Relaxed point defects in Na2Zn3Sn2S8 (P-4)

Each is one defect in a periodic cell, named by the atoms that it adds and removes. Nearby atoms may have rearranged, and its site needn't be the most stable one. Unless it was free, the lattice is the bulk crystal's, which may come from another functional.

One S vacancy (Na8S31Sn8Zn12, charge +2), relaxed in r2SCAN:
59
Lattice="10.86 0 0 0 10.86 0 0 0 12.01" pbc="T T T"
Na 0.024 5.473 0.016
S 6.749 1.31 1.894
S 1.402 1.353 1.938
S 4.086 4.004 1.912
S 9.58 4.03 1.926
S 6.803 6.787 1.933
S 4.188 9.43 1.909
S 9.588 9.466 1.943
S 1.361 6.881 1.964
Zn 5.837 3.045 3.013
Sn 2.307 10.314 2.96
Sn 2.758 5.453 3.334
Sn 8.231 5.45 3.337
Sn 8.172 10.837 3.343
Zn 10.821 2.661 3.362
Zn 5.509 8.065 3.398
Zn 10.764 8.054 3.398
S 1.308 4.068 4.69
S 9.572 1.319 4.774
S 6.757 4.128 4.755
S 9.572 6.747 4.842
S 4.158 6.762 4.782
S 1.22 9.49 4.848
S 6.715 9.533 4.758
Zn 8.156 2.705 6.035
Zn 2.728 8.089 6.076
Zn 8.132 8.17 6.056
Zn 2.423 3.063 6.402
S 6.727 1.29 7.203
S 4.068 9.592 7.221
S 1.298 1.318 7.271
S 9.513 4.143 7.264
S 4.142 4.207 7.253
S 1.327 6.7 7.288
S 6.759 6.73 7.253
S 9.549 9.577 7.252
Zn 8.118 0.004 8.616
Sn 5.444 2.711 8.684
Sn 10.795 2.73 8.744
Zn 8.132 5.446 8.672
Zn 2.721 5.462 8.717
Sn 10.841 8.137 8.716
Sn 5.428 8.173 8.665
Zn 2.707 10.857 8.664
S 4.039 1.331 10.05
S 9.416 1.314 10.082
S 1.366 4.112 10.1
S 6.804 4.107 10.08
S 9.47 6.743 10.105
S 4.087 6.761 10.079
S 6.815 9.55 10.058
S 1.369 9.556 10.086
Na 5.411 0.021 11.922
Na 2.734 2.701 11.941
Na 2.73 8.108 11.921
Na 10.809 0.03 11.957
Na 8.147 2.738 11.992
Na 5.441 5.441 11.994
Na 8.144 8.168 11.989

One S vacancy (Na8S31Sn8Zn12, charge -2), loosely relaxed in r2SCAN:
59
Lattice="10.86 0 0 0 10.86 0 0 0 12.01" pbc="T T T"
Na 2.655 2.654 0.03
Na 0.005 5.281 0.008
S 1.251 1.38 1.917
S 6.716 1.363 1.895
S 9.509 4.007 1.923
S 4.082 4.052 1.881
S 1.312 6.775 1.867
S 6.739 6.81 1.922
S 4.104 9.472 1.899
S 9.494 9.46 1.877
Sn 2.695 0.004 3.283
Zn 5.419 2.709 3.324
Sn 2.694 5.417 3.331
Sn 8.127 5.411 3.322
Zn 10.831 8.134 3.281
Zn 5.427 8.151 3.331
Sn 8.127 10.856 3.313
Zn 10.814 2.701 3.376
S 9.546 1.313 4.75
S 4.077 1.361 4.715
S 6.732 4.049 4.739
S 1.257 4.082 4.735
S 4.127 6.791 4.721
S 9.55 6.778 4.713
S 1.273 9.513 4.691
S 6.706 9.506 4.73
Zn 2.694 8.173 5.989
Zn 8.154 8.164 6.029
Zn 2.624 2.68 6.063
Zn 8.16 2.674 6.114
S 4.108 4.067 7.184
S 1.32 6.744 7.183
S 9.515 9.564 7.222
S 6.732 1.279 7.261
S 1.242 1.357 7.322
S 9.556 4.066 7.294
S 6.776 6.732 7.271
S 4.076 9.581 7.251
Zn 3.027 5.724 8.219
Zn 2.666 0.087 8.625
Zn 8.2 0.052 8.594
Zn 8.219 5.388 8.627
Sn 5.459 8.194 8.681
Sn 5.482 2.746 8.888
Sn 0.026 8.202 8.879
Sn 0.187 2.938 9.034
S 4.04 6.719 10.025
S 9.452 1.279 10.089
S 6.842 9.541 10.085
S 3.885 1.282 10.183
S 6.989 4.277 10.214
S 9.488 6.523 10.185
S 1.584 9.697 10.211
Na 8.155 8.033 11.942
Na 8.155 2.671 11.978
Na 5.454 5.452 11.998
Na 2.74 8.147 11.99
Na 5.385 10.843 11.954
Na 10.83 10.853 11.968

One S vacancy (Na8S31Sn8Zn12, charge +1, atomic moments summing to 0.6 μB), relaxed in r2SCAN:
59
Lattice="10.86 0 0 0 10.86 0 0 0 12.01" pbc="T T T"
Na 10.834 0.088 0.013
Na 8.184 2.765 0.003
Na 0.021 5.474 0.028
Na 5.463 5.493 0
Na 8.147 8.193 0.01
S 6.799 1.324 1.885
S 1.424 1.487 1.897
S 4.131 4.032 1.903
S 4.307 9.45 1.867
S 9.575 4.058 1.953
S 1.353 6.833 2.003
S 6.82 6.798 1.954
S 9.589 9.443 1.993
Sn 2.029 10.04 2.495
Zn 5.847 3.028 3.009
Zn 0.008 2.628 3.319
Sn 2.781 5.432 3.355
Sn 8.215 5.452 3.355
Zn 5.46 8.114 3.359
Sn 8.173 10.83 3.365
Zn 10.784 8.045 3.521
S 1.306 4.071 4.709
S 9.581 1.329 4.772
S 6.743 4.109 4.766
S 4.175 6.762 4.788
S 1.281 9.528 4.752
S 6.713 9.532 4.777
S 9.554 6.71 4.895
Zn 8.16 2.695 6.023
Zn 2.704 8.15 5.977
Zn 8.121 8.168 6.059
Zn 2.417 3.038 6.388
S 6.732 1.291 7.221
S 4.061 9.586 7.238
S 1.289 1.304 7.284
S 9.504 4.13 7.285
S 4.136 4.187 7.252
S 1.341 6.737 7.272
S 6.756 6.726 7.276
S 9.531 9.574 7.272
Zn 8.106 10.844 8.637
Sn 5.442 2.707 8.694
Zn 8.134 5.448 8.691
Zn 2.704 5.464 8.684
Sn 10.856 8.149 8.716
Sn 5.405 8.162 8.673
Zn 2.697 10.84 8.677
Sn 10.788 2.709 8.755
S 4.029 1.336 10.055
S 9.408 1.297 10.102
S 1.353 4.122 10.084
S 6.799 4.106 10.098
S 4.063 6.74 10.078
S 9.472 6.759 10.112
S 6.793 9.536 10.07
S 1.365 9.553 10.12
Na 5.418 0.04 11.936
Na 2.74 2.743 11.947
Na 2.792 8.115 11.971

One S vacancy (Na8S31Sn8Zn12, charge -1, atomic moments summing to 0.6 μB), relaxed in r2SCAN:
59
Lattice="10.86 0 0 0 10.86 0 0 0 12.01" pbc="T T T"
Na 2.665 2.662 0.022
Na 5.443 5.43 0.004
S 1.262 1.37 1.906
S 6.717 1.365 1.912
S 4.08 4.041 1.892
S 9.501 4.011 1.909
S 1.302 6.772 1.876
S 6.744 6.808 1.916
S 4.098 9.476 1.907
S 9.496 9.458 1.894
Sn 2.694 0.006 3.293
Zn 5.42 2.71 3.338
Sn 2.692 5.415 3.325
Sn 8.127 5.411 3.32
Zn 5.43 8.149 3.33
Zn 10.831 8.131 3.294
Sn 8.128 10.857 3.318
Zn 10.818 2.703 3.354
S 9.555 1.317 4.75
S 4.081 1.358 4.731
S 1.259 4.081 4.739
S 4.128 6.778 4.726
S 9.553 6.767 4.724
S 1.267 9.517 4.704
S 6.707 9.51 4.744
S 6.735 4.056 4.751
Zn 8.145 8.145 6.01
Zn 2.708 8.18 5.965
Zn 2.609 2.66 6.053
Zn 8.185 2.698 6.088
S 4.095 4.074 7.201
S 1.334 6.729 7.188
S 9.507 9.563 7.238
S 6.756 1.269 7.253
S 9.557 4.076 7.317
S 6.78 6.726 7.286
S 4.071 9.578 7.267
S 1.243 1.357 7.352
Zn 3.033 5.732 8.285
Zn 2.669 0.08 8.644
Zn 8.215 5.393 8.649
Zn 8.204 0.054 8.652
Sn 5.469 8.198 8.684
Sn 5.485 2.73 8.769
Sn 0.028 8.189 8.764
Sn 0.194 2.952 9.045
S 9.463 1.298 10.108
S 3.966 1.352 10.132
S 6.881 4.199 10.146
S 9.556 6.613 10.136
S 4.052 6.74 10.055
S 6.839 9.55 10.098
S 1.489 9.609 10.149
Na 8.121 2.664 11.981
Na 0.016 5.287 12.004
Na 8.169 8.06 11.959
Na 2.716 8.15 12.008
Na 10.81 10.835 11.979
Na 5.398 10.857 11.978

One Zn vacancy (Na8S32Sn8Zn11, charge -2), relaxed in r2SCAN:
59
Lattice="10.86 0 0 0 10.86 0 0 0 12.01" pbc="T T T"
Na 2.703 2.729 0.039
Na 8.137 2.703 0.034
Na 0.007 5.443 0.041
Na 5.44 5.435 0.029
Na 8.141 8.121 0.028
Na 2.716 8.172 0.031
Na 5.408 10.853 0.031
Na 10.845 10.854 0.046
S 1.364 1.338 1.826
S 9.485 4.092 1.811
S 6.734 1.349 1.927
S 4.122 4.074 1.927
S 1.367 6.818 1.937
S 6.72 6.837 1.919
S 4.137 9.45 1.924
S 9.495 9.464 1.934
Sn 2.688 0.044 3.226
Sn 8.174 5.386 3.22
Zn 5.429 2.711 3.334
Zn 0 8.142 3.328
Zn 5.434 8.144 3.344
Sn 8.169 0.038 3.381
Sn 2.691 5.385 3.388
S 4.133 1.323 4.73
S 6.73 4.102 4.722
S 9.542 6.763 4.713
S 1.319 9.523 4.715
S 9.573 1.287 4.777
S 1.286 4.15 4.797
S 4.163 6.786 4.751
S 6.697 9.509 4.756
Zn 8.16 2.661 5.894
Zn 2.695 2.756 5.897
Zn 2.719 8.145 5.955
Zn 8.141 8.139 5.952
S 1.381 1.314 7.272
S 6.77 1.307 7.286
S 4.095 4.111 7.283
S 9.485 4.101 7.268
S 1.348 6.731 7.268
S 6.792 6.726 7.292
S 4.069 9.556 7.296
S 9.513 9.551 7.264
Zn 2.711 0.011 8.701
Zn 8.147 0 8.663
Sn 0.001 2.708 8.68
Sn 5.432 2.711 8.711
Zn 2.718 5.417 8.662
Zn 8.158 5.41 8.69
Sn 0.001 8.142 8.691
Sn 5.431 8.139 8.7
S 4.049 1.33 10.128
S 9.485 1.312 10.093
S 1.368 4.115 10.09
S 6.81 4.103 10.12
S 9.494 6.748 10.106
S 4.047 6.752 10.107
S 1.362 9.54 10.11
S 6.807 9.535 10.106

One Zn vacancy (Na8S32Sn8Zn11, charge -1, atomic moments summing to 0.7 μB), relaxed in r2SCAN:
59
Lattice="10.86 0 0 0 10.86 0 0 0 12.01" pbc="T T T"
Na 0.029 0.021 0.042
Na 2.671 2.692 0.037
Na 8.168 2.734 0.025
Na 5.433 5.433 0.025
Na 10.831 5.417 0.032
Na 8.142 8.128 0.011
Na 2.711 8.161 0.012
Na 5.419 10.851 0.021
S 1.309 1.391 1.934
S 6.748 1.374 1.92
S 4.11 4.044 1.923
S 9.53 4.045 1.906
S 1.34 6.808 1.924
S 6.731 6.831 1.924
S 4.12 9.46 1.924
S 9.521 9.471 1.924
Sn 8.169 5.386 3.247
Sn 2.684 0.041 3.254
Sn 8.159 0.025 3.338
Zn 5.432 2.711 3.349
Sn 2.703 5.4 3.343
Zn 0.003 8.141 3.337
Zn 5.427 8.145 3.331
S 4.133 1.331 4.74
S 6.726 4.099 4.741
S 4.155 6.774 4.743
S 9.542 6.77 4.718
S 1.311 9.519 4.727
S 6.707 9.517 4.743
S 9.569 1.292 4.785
S 1.302 4.149 4.806
Zn 2.713 2.745 5.94
Zn 8.147 2.677 5.935
Zn 2.722 8.147 5.961
Zn 8.135 8.135 5.961
S 1.365 1.31 7.266
S 6.765 1.296 7.278
S 4.101 4.126 7.278
S 9.498 4.107 7.26
S 1.355 6.722 7.251
S 6.781 6.724 7.273
S 4.083 9.558 7.268
S 9.506 9.559 7.25
Zn 2.717 0.007 8.676
Zn 8.146 0.001 8.671
Sn 0.001 2.71 8.687
Sn 5.432 2.712 8.712
Zn 2.719 5.418 8.67
Zn 8.153 5.413 8.673
Sn 0.005 8.143 8.677
Sn 5.428 8.139 8.692
S 4.047 1.322 10.114
S 9.489 1.309 10.095
S 1.37 4.114 10.093
S 6.811 4.11 10.11
S 4.05 6.75 10.101
S 9.491 6.753 10.084
S 1.368 9.54 10.088
S 6.807 9.532 10.096

One Sn vacancy (Na8S32Sn7Zn12, charge -4), relaxed in r2SCAN:
59
Lattice="10.86 0 0 0 10.86 0 0 0 12.01" pbc="T T T"
Na 8.087 2.823 0.005
Na 10.73 5.446 -0.001
S 6.761 6.801 1.768
S 4.088 9.488 1.777
S 1.33 1.39 1.958
S 6.713 1.418 1.98
S 4.137 4.001 1.976
S 9.523 4.039 1.96
S 1.281 6.804 1.964
S 9.583 9.486 1.954
Zn 5.427 8.143 3.191
Sn 8.175 0.045 3.304
Sn 2.681 5.375 3.309
Sn 8.092 5.456 3.29
Sn 2.759 10.837 3.299
Zn 0 2.714 3.404
Zn 5.425 2.711 3.425
Zn 10.857 8.144 3.353
S 4.098 6.814 4.658
S 9.563 6.758 4.707
S 1.281 9.532 4.714
S 6.754 9.476 4.658
S 4.098 1.35 4.76
S 9.539 1.361 4.779
S 1.306 4.073 4.79
S 6.745 4.091 4.75
Zn 2.65 8.124 5.999
Zn 8.2 8.159 6.001
Zn 2.579 2.563 6.207
Zn 8.263 2.867 6.188
S 6.824 6.657 7.065
S 4.028 9.624 7.066
S 6.838 1.34 7.308
S 4.029 4.087 7.307
S 1.336 6.683 7.285
S 9.533 9.592 7.277
S 1.23 1.333 7.433
S 9.619 4.091 7.412
Sn 5.43 8.144 8.335
Zn 2.65 0.059 8.545
Zn 8.207 5.367 8.537
Sn 5.428 2.709 8.727
Sn 10.858 8.135 8.694
Zn 8.188 0.058 8.813
Zn 2.689 5.367 8.823
S 4.185 6.871 9.814
S 6.692 9.413 9.803
S 4.113 1.234 10.096
S 6.756 4.179 10.091
S 9.425 6.79 10.075
S 1.438 9.476 10.072
S 8.778 0.622 10.898
S 2.087 4.814 10.905
Na 5.862 0.07 11.806
Na 5.009 5.349 11.809
Na 2.589 7.682 11.768
Na 8.277 8.599 11.761
Na 2.77 2.604 12.005
Na 0.137 10.845 11.995

One Sn vacancy (Na8S32Sn7Zn12, charge -3, atomic moments summing to 0.6 μB), relaxed in r2SCAN:
59
Lattice="10.86 0 0 0 10.86 0 0 0 12.01" pbc="T T T"
Na 2.779 2.607 0.004
Na 8.061 2.825 0.025
Na 10.75 5.449 0.007
S 6.757 6.804 1.773
S 4.095 9.48 1.782
S 1.325 1.385 1.946
S 6.707 1.416 1.99
S 4.139 3.995 1.987
S 9.525 4.039 1.953
S 1.28 6.804 1.98
S 9.577 9.48 1.97
Zn 5.429 8.142 3.205
Sn 8.17 0.046 3.31
Sn 2.689 5.378 3.313
Sn 8.096 5.457 3.278
Sn 2.755 10.833 3.282
Zn 5.426 2.712 3.442
Zn 10.859 2.71 3.387
Zn 0 8.145 3.374
S 9.565 6.743 4.723
S 4.106 6.803 4.671
S 1.285 9.549 4.731
S 6.75 9.487 4.67
S 4.099 1.33 4.765
S 9.553 1.36 4.784
S 1.298 4.067 4.784
S 6.747 4.107 4.76
Zn 2.658 8.122 5.981
Zn 8.197 8.162 5.982
Zn 2.594 2.568 6.147
Zn 8.254 2.858 6.136
S 6.825 6.665 7.08
S 4.036 9.619 7.076
S 6.848 1.346 7.293
S 4.01 4.074 7.303
S 1.339 6.687 7.282
S 9.525 9.588 7.281
S 1.229 1.33 7.402
S 9.625 4.097 7.383
Sn 5.433 8.146 8.364
Zn 2.667 0.046 8.554
Zn 8.193 5.374 8.553
Sn 5.433 2.709 8.713
Sn 0.001 8.136 8.697
Zn 8.174 0.046 8.784
Zn 2.697 5.388 8.793
S 4.178 6.875 9.84
S 6.7 9.415 9.839
S 4.099 1.243 10.073
S 6.765 4.175 10.074
S 9.434 6.776 10.069
S 1.433 9.492 10.066
S 8.767 0.643 10.855
S 2.107 4.82 10.876
Na 5.822 0.07 11.827
Na 5.035 5.351 11.829
Na 2.593 7.719 11.798
Na 8.269 8.556 11.793
Na 0.107 10.835 12

One interstitial S atom (Na8S33Sn8Zn12, charge -2), relaxed in r2SCAN:
61
Lattice="10.86 0 0 0 10.86 0 0 0 12.01" pbc="T T T"
Na 2.874 2.521 0.046
Na 5.601 5.401 0.09
Na 8.239 8.085 0.096
Na 0.275 10.768 0.068
Na 8.635 2.522 0.207
Na 0.197 4.981 0.175
S 0.511 2.284 1.102
S 2.994 10.625 1.347
S 4.459 9.148 1.564
S 6.785 1.417 1.941
S 4.163 4.039 1.939
S 1.306 6.784 1.922
S 9.193 4.418 2.001
S 6.642 6.997 2.024
S 9.612 9.507 1.982
Zn 10.688 2.983 3.144
Sn 8.17 0.038 3.33
Sn 2.749 5.451 3.299
Zn 5.407 2.677 3.425
Zn 0.03 8.112 3.425
Sn 7.908 5.628 3.504
Zn 5.355 8.292 3.502
Sn 1.953 0.689 3.562
S 9.566 1.486 4.673
S 1.331 4.109 4.709
S 4.177 1.31 4.786
S 4.173 6.75 4.787
S 1.325 9.364 4.807
S 6.754 9.61 4.837
S 6.628 4.109 4.871
S 9.518 6.807 4.851
Zn 2.862 2.764 5.985
Zn 8.162 2.766 6.013
Zn 2.731 8.101 6.032
Zn 8.161 8.201 6.084
S 1.433 1.318 7.213
S 6.839 1.294 7.273
S 9.575 4.115 7.316
S 4.188 4.188 7.288
S 1.387 6.659 7.303
S 4.169 9.495 7.28
S 9.571 9.559 7.312
S 6.869 6.719 7.376
Zn 2.781 10.859 8.605
Sn 0.084 2.664 8.706
Sn 5.529 2.744 8.693
Zn 2.776 5.411 8.697
Sn 0.044 8.094 8.706
Zn 8.188 10.852 8.686
Zn 8.248 5.398 8.789
Sn 5.475 8.116 8.773
S 4.147 1.304 10.008
S 1.468 9.502 10.016
S 9.596 1.209 10.058
S 1.523 4.03 10.056
S 6.903 9.499 10.134
S 6.956 4.001 10.182
S 4.14 6.672 10.154
S 9.64 6.675 10.201
Na 5.532 0.095 11.962
Na 2.658 8.062 11.964

One interstitial S atom (Na8S33Sn8Zn12, charge -1, atomic moments summing to 0.7 μB), relaxed in r2SCAN:
61
Lattice="10.86 0 0 0 10.86 0 0 0 12.01" pbc="T T T"
Na 2.839 2.641 0.04
Na 8.184 2.715 0.041
Na 0.014 5.361 0.045
Na 8.128 8.198 0.049
Na 5.448 5.57 0.068
Na 0.156 10.838 0.055
S 3.23 10.352 1.294
S 4.687 8.866 1.421
S 1.037 1.78 1.794
S 4.175 4.081 1.938
S 1.333 6.803 1.927
S 9.581 9.495 1.949
S 6.758 1.38 1.95
S 9.432 4.154 1.954
S 6.866 6.8 1.994
Sn 8.189 0.031 3.334
Sn 2.749 5.447 3.319
Zn 5.467 2.743 3.385
Zn 10.746 2.914 3.388
Zn 5.546 8.097 3.431
Zn 10.855 8.099 3.368
Sn 2.314 0.396 3.477
Sn 8.139 5.453 3.457
S 4.227 1.423 4.807
S 9.581 1.399 4.777
S 6.717 4.09 4.843
S 1.323 4.166 4.796
S 4.162 6.781 4.772
S 9.599 6.778 4.839
S 1.209 9.39 4.823
S 6.756 9.564 4.782
Zn 2.791 2.781 6.021
Zn 2.71 8.131 6.02
Zn 8.179 8.182 6.038
Zn 8.159 2.727 6.064
S 4.116 9.557 7.245
S 1.391 1.346 7.266
S 6.801 1.313 7.313
S 9.543 4.135 7.332
S 4.128 4.206 7.29
S 1.353 6.702 7.303
S 6.825 6.737 7.293
S 9.531 9.608 7.289
Zn 2.76 0.015 8.643
Zn 8.181 0.026 8.711
Sn 0.042 2.708 8.743
Sn 5.467 2.774 8.702
Zn 2.72 5.425 8.709
Zn 8.185 5.455 8.736
Sn 0.011 8.16 8.683
Sn 5.45 8.153 8.691
S 4.103 1.343 10.048
S 1.403 9.559 10.041
S 9.532 1.308 10.147
S 1.433 4.085 10.145
S 4.083 6.744 10.074
S 9.53 6.782 10.148
S 6.852 9.532 10.074
S 6.83 4.144 10.152
Na 5.541 0.076 11.931
Na 2.616 8.046 11.907

One interstitial Na atom (Na9S32Sn8Zn12, charge +1), relaxed in r2SCAN:
61
Lattice="10.86 0 0 0 10.86 0 0 0 12.01" pbc="T T T"
S 6.696 1.405 1.842
S 9.524 4.06 1.828
S 1.342 6.79 1.824
S 4.17 9.449 1.837
S 1.331 1.357 1.872
S 4.103 4.04 1.863
S 6.761 6.806 1.864
S 9.53 9.494 1.87
Sn 2.814 0.012 3.203
Zn 0.044 2.782 3.214
Sn 2.73 5.438 3.249
Zn 10.823 8.068 3.208
Sn 8.053 10.841 3.206
Zn 5.426 2.742 3.296
Sn 8.137 5.413 3.253
Zn 5.439 8.111 3.29
S 9.384 1.526 4.533
S 1.48 9.328 4.528
S 4.156 1.339 4.71
S 1.294 4.109 4.688
S 6.672 4.15 4.706
S 4.186 6.713 4.699
S 9.567 6.754 4.685
S 6.702 9.52 4.71
Zn 2.784 2.802 5.906
Zn 8.076 8.056 5.905
Na 0.004 10.858 5.942
Zn 8.047 2.787 6.003
Zn 2.812 8.066 6.003
S 6.757 1.299 7.239
S 9.516 4.145 7.21
S 4.14 4.175 7.212
S 1.345 6.705 7.208
S 6.725 6.678 7.212
S 4.106 9.556 7.234
S 1.524 1.463 7.381
S 9.339 9.394 7.378
Zn 2.742 5.43 8.621
Zn 8.124 5.426 8.622
Zn 8.073 0.037 8.708
Sn 5.415 2.728 8.67
Sn 10.847 2.801 8.711
Sn 0.016 8.054 8.707
Sn 5.446 8.125 8.667
Zn 2.793 10.816 8.707
S 9.498 1.331 10.048
S 1.36 9.529 10.045
S 4.071 1.336 10.096
S 6.81 4.111 10.051
S 1.398 4.164 10.079
S 4.05 6.748 10.052
S 9.462 6.697 10.08
S 6.785 9.523 10.093
Na 2.731 8.153 11.95
Na 5.431 0.004 11.961
Na 10.857 0 11.963
Na 2.701 2.728 11.972
Na 8.124 2.712 11.953
Na 5.426 5.429 11.97
Na 10.856 5.429 11.975
Na 8.148 8.132 11.971

One interstitial Zn atom (Na8S32Sn8Zn13, charge +2), relaxed in r2SCAN:
61
Lattice="10.86 0 0 0 10.86 0 0 0 12.01" pbc="T T T"
Na 10.859 0.001 -0.001
Na 2.715 2.731 -0.001
Na 5.427 5.431 0.002
Na 10.855 5.427 0.01
S 1.308 1.387 1.919
S 6.748 1.388 1.931
S 4.114 4.031 1.93
S 9.52 4.04 1.916
S 1.342 6.81 1.91
S 6.75 6.82 1.929
S 4.112 9.468 1.924
S 9.552 9.47 1.917
Sn 2.777 0.061 3.262
Zn 0.06 2.799 3.291
Sn 2.735 5.433 3.31
Sn 8.128 5.422 3.313
Zn 5.429 8.131 3.349
Zn 10.799 8.051 3.282
Sn 8.085 10.795 3.264
Zn 5.432 2.724 3.357
S 9.517 1.393 4.701
S 1.342 9.465 4.695
S 4.149 1.327 4.777
S 1.288 4.12 4.76
S 6.705 4.104 4.761
S 9.569 6.746 4.759
S 4.152 6.759 4.753
S 6.703 9.535 4.775
Zn 2.757 2.772 5.941
Zn 8.094 8.085 5.938
Zn 0.003 10.858 5.999
Zn 8.081 2.765 6.066
Zn 2.778 8.09 6.064
S 9.529 4.15 7.238
S 1.335 6.702 7.237
S 4.114 9.561 7.25
S 1.39 1.337 7.313
S 6.75 1.289 7.253
S 4.095 4.14 7.255
S 6.768 6.71 7.255
S 9.469 9.517 7.31
Zn 8.068 0.056 8.72
Sn 5.423 2.726 8.699
Sn 10.796 2.773 8.745
Zn 2.731 5.422 8.661
Zn 8.135 5.43 8.663
Sn 0.066 8.08 8.743
Sn 5.441 8.125 8.698
Zn 2.802 10.793 8.72
S 4.048 1.332 10.097
S 9.474 1.31 10.095
S 1.382 4.11 10.085
S 6.814 4.112 10.08
S 4.044 6.745 10.079
S 9.479 6.747 10.085
S 6.811 9.524 10.095
S 1.384 9.55 10.09
Na 5.43 0.003 12.004
Na 8.121 2.72 12.006
Na 2.731 8.141 12
Na 8.14 8.13 12.008

One interstitial Sn atom (Na8S32Sn9Zn12, charge +4), relaxed in r2SCAN:
61
Lattice="10.86 0 0 0 10.86 0 0 0 12.01" pbc="T T T"
S 1.291 1.375 1.878
S 6.736 1.401 1.885
S 4.111 4.018 1.889
S 9.515 4.026 1.867
S 1.356 6.829 1.859
S 6.75 6.821 1.889
S 4.135 9.457 1.874
S 9.564 9.47 1.874
Sn 2.869 0.135 3.145
Sn 7.996 10.714 3.149
Zn 0.147 2.893 3.187
Sn 2.753 5.446 3.249
Zn 10.707 7.943 3.172
Zn 5.437 2.742 3.321
Sn 8.109 5.398 3.253
Zn 5.426 8.109 3.31
S 9.447 1.44 4.6
S 1.413 9.417 4.593
S 4.185 1.315 4.75
S 6.694 4.111 4.73
S 1.294 4.161 4.722
S 4.162 6.749 4.716
S 9.562 6.699 4.719
S 6.667 9.544 4.749
Zn 2.822 2.837 5.811
Zn 8.036 8.025 5.807
Sn 0.004 10.858 5.948
Zn 8.014 2.828 6.109
Zn 2.849 8.03 6.1
S 6.706 1.294 7.198
S 4.099 4.15 7.198
S 9.533 4.191 7.173
S 1.334 6.666 7.168
S 6.768 6.705 7.194
S 4.159 9.559 7.196
S 1.435 1.4 7.319
S 9.426 9.462 7.32
Zn 2.757 5.423 8.612
Zn 8.111 5.438 8.613
Zn 7.971 0.156 8.734
Sn 5.404 2.744 8.664
Sn 5.466 8.11 8.661
Zn 2.904 10.697 8.739
Sn 10.718 2.861 8.759
Sn 0.148 7.993 8.757
S 1.393 4.121 10.033
S 6.819 4.108 10.028
S 9.467 6.744 10.035
S 4.048 6.751 10.028
S 6.837 9.515 10.049
S 1.378 9.559 10.046
S 4.022 1.349 10.052
S 9.482 1.303 10.051
Na 5.433 0.009 11.933
Na 2.746 8.147 11.947
Na 2.695 2.738 11.974
Na 8.115 2.72 11.955
Na 5.424 5.423 11.969
Na 10.857 5.431 11.982
Na 8.141 8.12 11.973
Na 10.854 10.853 11.967

One interstitial Sn atom (Na8S32Sn9Zn12, charge +2), loosely relaxed in r2SCAN:
61
Lattice="10.86 0 0 0 10.86 0 0 0 12.01" pbc="T T T"
Na 5.488 5.432 0.038
Na 10.784 10.742 0.007
S 1.129 1.416 1.815
S 4.021 4.112 1.808
S 6.7 1.381 1.89
S 9.448 4.1 1.912
S 1.233 6.855 1.921
S 6.7 6.887 1.923
S 4.024 9.5 1.891
S 9.462 9.453 1.957
Zn 5.459 2.885 3.16
Sn 2.483 10.831 3.151
Sn 8.159 0.086 3.274
Zn 10.786 2.785 3.306
Sn 2.628 5.434 3.257
Sn 8.09 5.5 3.306
Zn 5.269 8.106 3.283
Zn 10.785 8.135 3.379
S 3.814 1.621 4.374
S 6.672 4.122 4.726
S 1.181 4.171 4.73
S 4.076 6.73 4.722
S 6.715 9.492 4.716
S 9.562 1.362 4.75
S 9.514 6.769 4.786
S 1.224 9.543 4.765
Zn 8.243 2.883 5.904
Zn 2.54 7.978 5.898
Zn 2.55 2.807 6.03
Zn 8.151 8.107 6.105
Sn 5.179 0.222 6.21
S 4.079 4.118 7.22
S 1.308 1.272 7.253
S 9.598 4.197 7.251
S 1.236 6.618 7.251
S 6.748 6.659 7.253
S 9.532 9.545 7.279
S 7.117 1.549 7.506
S 3.8 9.191 7.501
Sn 10.828 2.703 8.707
Zn 2.66 5.378 8.652
Zn 8.194 5.421 8.667
Sn 0.001 8.09 8.714
Zn 2.586 0.025 8.759
Sn 5.418 2.837 8.771
Sn 5.441 7.933 8.813
Zn 8.268 10.752 8.804
S 4.087 1.29 10.032
S 1.365 4.073 10.087
S 6.848 4.166 10.131
S 9.455 6.749 10.114
S 1.344 9.486 10.139
S 6.745 9.503 10.073
S 9.52 1.303 10.16
S 4.011 6.586 10.156
Na 2.681 2.652 11.958
Na 8.149 2.704 12.006
Na 10.852 5.404 12.003
Na 2.7 8.057 12.002
Na 8.121 8.146 12
Na 5.394 10.833 11.995

One interstitial Sn atom (Na8S32Sn9Zn12, charge +3, atomic moments summing to 0.7 μB), loosely relaxed in r2SCAN:
61
Lattice="10.86 0 0 0 10.86 0 0 0 12.01" pbc="T T T"
Na 8.103 2.733 0.009
Na 5.394 5.424 0.026
Na 10.827 5.424 0.001
Na 2.683 8.117 0.009
Na 5.395 10.856 0
S 1.201 1.42 1.893
S 6.693 1.376 1.924
S 4.021 4.057 1.88
S 9.481 4.05 1.922
S 1.271 6.834 1.924
S 6.725 6.821 1.888
S 4.061 9.502 1.921
S 9.538 9.452 1.898
Sn 8.239 0.087 3.205
Zn 5.481 2.876 3.22
Zn 5.264 8.006 3.224
Sn 2.509 10.791 3.196
Sn 2.632 5.418 3.295
Sn 8.119 5.459 3.296
Zn 10.802 2.767 3.354
Zn 10.81 8.118 3.356
S 3.882 1.54 4.56
S 6.858 9.348 4.584
S 4.082 6.736 4.748
S 9.552 1.334 4.778
S 1.193 4.148 4.768
S 6.671 4.138 4.751
S 9.565 6.727 4.76
S 1.206 9.545 4.781
Zn 8.198 2.841 5.896
Zn 2.557 8.029 5.896
Sn 5.374 0.016 5.982
Zn 2.536 2.826 6.113
Zn 8.231 8.035 6.115
S 4.058 4.168 7.23
S 1.263 6.68 7.25
S 6.724 6.68 7.232
S 1.262 1.285 7.261
S 9.515 4.168 7.252
S 9.523 9.558 7.262
S 6.901 1.463 7.433
S 3.889 9.385 7.426
Sn 10.798 2.73 8.71
Zn 2.639 5.423 8.66
Zn 8.145 5.428 8.664
Sn 10.845 8.112 8.714
Zn 2.542 0.099 8.777
Sn 5.308 2.856 8.803
Sn 5.473 7.989 8.803
Zn 8.249 10.743 8.782
S 4.028 1.31 10.089
S 9.441 1.337 10.123
S 1.344 4.099 10.08
S 6.794 4.155 10.115
S 3.989 6.689 10.116
S 9.441 6.746 10.088
S 1.344 9.509 10.12
S 6.757 9.533 10.09
Na 2.642 2.701 11.989
Na 8.13 8.137 11.995
Na 10.818 10.847 11.985
